Relaxed structures: R-3c GaF3(10-14) on F-43m GaAs(110)

2 cells of GaF3(10-14) on 3 of GaAs(110), with [20-2-1] along [1-1-2]; the film is strained by +1.3% and −2.5% in the plane and +0.0% along its normal. The learned potential PET-MAD placed the film on the substrate, for up to three pairs of terminations. DFT then relaxed up to 6 Å on each side of the interface, with the rest of the substrate held and the rest of the film rigid, and the same atoms of each slab alone.

The interface (36 As, 84 F and 64 Ga atoms), relaxed in r2SCAN+rVV10:
184
Lattice="3.9949 5.6497 0 -7.9899 5.6497 0 0 0 56" pbc="T T F"
As -0.008 1.229 7.06
As -4.003 6.878 7.06
As -0.008 6.878 7.06
Ga -2.005 2.421 7.729
Ga -6 8.071 7.729
Ga -2.005 8.071 7.729
Ga -0.001 0.015 9.213
Ga -3.996 5.665 9.213
Ga -0.001 5.665 9.213
As -5.995 4.246 9.313
As -2 4.246 9.313
As 1.995 4.246 9.313
As -0.001 1.387 11.279
Ga -1.998 2.811 11.311
As -3.996 7.037 11.279
As -0.001 7.037 11.279
Ga -5.993 8.46 11.311
Ga -1.998 8.46 11.311
Ga 0 0 13.292
As -5.992 4.237 13.292
As -1.998 4.237 13.292
As 1.998 4.237 13.292
Ga -3.995 5.65 13.292
Ga 0 5.65 13.292
As 0 1.412 15.29
Ga -1.998 2.825 15.29
Ga 1.998 2.825 15.29
As -3.995 7.062 15.29
As 0 7.062 15.29
Ga -1.998 8.475 15.29
Ga 0 0 17.287
As -5.992 4.237 17.287
As -1.998 4.237 17.287
As 1.998 4.237 17.287
Ga -3.995 5.65 17.287
Ga 0 5.65 17.287
As 0 1.412 19.285
Ga -1.998 2.825 19.285
Ga 1.998 2.825 19.285
As -3.995 7.062 19.285
As 0 7.062 19.285
Ga -1.998 8.475 19.285
Ga 0 0 21.282
As -5.992 4.237 21.282
As -1.998 4.237 21.282
As 1.998 4.237 21.282
Ga -3.995 5.65 21.282
Ga 0 5.65 21.282
As 0 1.412 23.28
Ga -1.998 2.825 23.28
Ga 1.998 2.825 23.28
As -3.995 7.062 23.28
As 0 7.062 23.28
Ga -1.998 8.475 23.28
As -5.99 4.249 25.22
Ga 0.009 5.593 25.243
Ga -7.984 5.652 25.242
As -2.02 4.206 25.336
As 2.021 4.212 25.335
Ga -4.005 5.67 25.291
As 0.04 1.448 27.203
As -0.042 7.01 27.212
Ga -1.972 8.506 27.193
Ga -2.024 2.722 27.333
As -3.978 7.1 27.295
Ga 2.02 2.862 27.427
Ga -3.807 11.083 28.935
Ga -4.031 5.363 28.984
Ga -0.082 5.517 29.122
As -1.945 9.613 29.28
As -2.023 4.05 29.432
As 2.026 4.367 29.46
F 0.651 1.197 30.322
F -0.152 6.861 30.603
F -3.881 5.824 30.986
F -3.573 9.567 31.38
Ga -3.017 4.329 31.82
Ga 2.713 4.083 31.897
F -4.624 3.303 31.981
F -5.733 7.88 32.029
Ga 0.768 1.126 32.142
F 3.078 6.03 32.125
F -1.469 5.375 32.157
Ga -1.08 7.185 32.167
F -2.164 2.904 32.846
F 1.14 4.601 32.892
F -6.205 5.503 32.949
F -2.725 7.541 32.898
F 0.243 2.17 33.588
F -3.672 4.976 33.552
F -0.079 6.871 33.672
F -4.405 9.535 33.712
Ga -1.343 2.588 34.541
F -0.874 4.4 34.597
Ga -5.218 5.344 34.566
Ga 0.722 5.368 34.572
F 2.269 6.405 34.594
F -4.849 7.161 34.556
Ga -3.346 8.268 34.562
F -1.717 9.201 34.566
F -2.917 2.989 35.484
F 1.6 4.009 35.516
F -6.837 5.79 35.508
F -2.378 6.884 35.487
F -0.378 2.288 36.16
F -4.344 5.133 36.207
F 0.145 6.174 36.19
F -3.844 8.993 36.227
Ga 0.552 0.941 37.129
Ga -3.443 3.766 37.129
Ga 2.55 3.768 37.131
F -1.881 4.785 37.128
F 2.982 5.577 37.132
Ga -1.445 6.593 37.131
F -5.876 7.61 37.128
F -1.013 8.402 37.132
F -2.527 2.414 38.088
F 0.961 4.175 38.084
F -6.522 5.239 38.088
F -3.034 7 38.084
F -0.011 1.734 38.761
F -4.006 4.559 38.761
F -0.512 6.321 38.763
F -4.507 9.146 38.763
Ga -1.595 2.144 39.72
F -1.163 3.953 39.721
Ga -5.59 4.969 39.72
Ga 0.402 4.967 39.718
F 1.964 5.986 39.717
F -5.158 6.778 39.721
Ga -3.593 7.792 39.718
F -2.031 8.811 39.717
F -3.184 2.552 40.673
F 1.318 3.615 40.677
F -7.179 5.377 40.673
F -2.677 6.44 40.677
F -0.161 5.76 41.349
F -4.156 8.585 41.349
F -0.662 1.873 41.352
F -4.657 4.697 41.352
Ga 0.253 0.518 42.307
Ga -3.742 3.343 42.307
Ga 2.251 3.345 42.309
F -2.18 4.362 42.306
F 2.683 5.154 42.309
Ga -1.744 6.17 42.309
F -6.175 7.187 42.306
F -1.312 7.979 42.309
F 0.662 3.753 43.262
F -3.333 6.577 43.262
F 1.169 7.641 43.266
F -2.826 10.466 43.266
F -0.295 1.292 43.954
F -4.29 4.117 43.954
F -0.831 5.913 43.954
F -4.826 8.737 43.954
Ga -1.869 1.712 44.892
F -1.474 3.534 44.863
Ga -5.864 4.536 44.892
Ga 0.086 4.564 44.89
F 1.671 5.548 44.858
F -5.469 6.359 44.863
Ga -3.909 7.389 44.89
F -2.324 8.373 44.858
F 0.934 3.173 45.819
F -3.061 5.998 45.819
F 0.527 7.697 45.811
F -3.468 10.522 45.811
F -0.973 1.442 46.574
F -4.968 4.266 46.574
F -0.472 5.322 46.571
F -4.467 8.147 46.571
F -2.451 3.905 47.312
F 2.336 4.758 47.3
F -6.446 6.73 47.312
F -1.659 7.582 47.3
Ga -0.022 0.046 47.408
Ga -4.017 2.87 47.408
Ga 1.899 2.934 47.416
Ga -2.096 5.759 47.416
F 1.023 3.076 48.899
F -2.972 5.901 48.899
F 0.41 7.705 48.873
F -3.585 10.53 48.873

The strained slab of R-3c GaF3(10-14) alone (84 F and 28 Ga atoms), relaxed in r2SCAN+rVV10:
112
Lattice="3.9949 5.6497 0 -7.9899 5.6497 0 0 0 32" pbc="T T F"
F 0.427 2.082 6.89
F -0.231 6.827 6.936
F -3.683 5.09 7.024
F -4.015 9.608 7.073
Ga 0.829 1.349 8.401
Ga -3.192 4.218 8.436
Ga -1.111 6.972 8.416
Ga -5.056 9.78 8.447
F -1.551 5.148 8.505
F 3.239 5.99 8.508
F -5.545 7.975 8.507
F -0.747 8.822 8.516
F -2.226 2.809 9.238
F 1.277 4.572 9.243
F -6.204 5.62 9.252
F -2.738 7.408 9.254
F 0.272 2.191 9.985
F -3.708 5.013 10.048
F -0.145 6.72 10.005
F -4.143 9.558 10.064
Ga -1.322 2.534 10.918
Ga 0.719 5.328 10.923
Ga -5.318 5.358 10.941
Ga -3.277 8.15 10.946
F -0.863 4.344 10.95
F 2.27 6.365 10.954
F -4.864 7.17 10.969
F -1.72 9.186 10.97
F -2.898 2.955 11.862
F 1.641 3.983 11.863
F -6.898 5.778 11.864
F -2.352 6.799 11.864
F -0.377 2.258 12.554
F -4.379 5.088 12.577
F 0.146 6.13 12.558
F -3.839 8.942 12.585
Ga 0.556 0.904 13.505
Ga -3.439 3.729 13.505
Ga 2.554 3.731 13.507
F -1.877 4.748 13.505
F 2.986 5.54 13.508
Ga -1.441 6.556 13.507
F -5.872 7.573 13.505
F -1.009 8.365 13.508
F -2.523 2.378 14.464
F 0.965 4.139 14.46
F -6.518 5.203 14.464
F -3.03 6.964 14.46
F -0.007 1.698 15.137
F -4.002 4.522 15.137
F -0.508 6.284 15.139
F -4.503 9.109 15.139
Ga -1.59 2.108 16.096
F -1.158 3.917 16.097
Ga -5.585 4.933 16.096
Ga 0.407 4.93 16.094
F 1.969 5.949 16.093
F -5.153 6.742 16.097
Ga -3.588 7.755 16.094
F -2.026 8.774 16.093
F -3.179 2.515 17.049
F -7.174 5.34 17.049
F 1.323 3.579 17.053
F -2.672 6.404 17.053
F -0.657 1.836 17.728
F -4.652 4.661 17.728
F -0.156 5.723 17.726
F -4.151 8.548 17.726
Ga 0.257 0.481 18.683
Ga -3.738 3.306 18.683
Ga 2.255 3.309 18.685
F -2.176 4.325 18.682
F 2.687 5.118 18.686
Ga -1.74 6.133 18.685
F -6.171 7.15 18.682
F -1.308 7.942 18.686
F 0.666 3.716 19.638
F -3.329 6.541 19.638
F 1.173 7.605 19.642
F -2.822 10.43 19.642
F -0.29 1.255 20.33
F -4.285 4.08 20.33
F -0.826 5.876 20.33
F -4.821 8.701 20.33
F -1.469 3.498 21.239
F 1.675 5.511 21.234
F -5.464 6.323 21.239
F -2.32 8.336 21.234
Ga -1.864 1.675 21.268
Ga -5.859 4.5 21.268
Ga 0.09 4.527 21.266
Ga -3.904 7.352 21.266
F 0.939 3.136 22.195
F -3.056 5.961 22.195
F 0.531 7.661 22.187
F -3.464 10.486 22.187
F -0.467 5.285 22.948
F -4.462 8.11 22.948
F -0.968 1.405 22.95
F -4.963 4.23 22.95
F -2.447 3.868 23.688
F 2.341 4.721 23.676
F -6.441 6.693 23.688
F -1.654 7.546 23.676
Ga 1.904 2.898 23.792
Ga -2.091 5.723 23.792
Ga 3.977 5.659 23.785
Ga -0.018 8.483 23.785
F 0.414 7.668 25.249
F -3.58 10.493 25.249
F 1.027 3.039 25.275
F -2.968 5.864 25.275
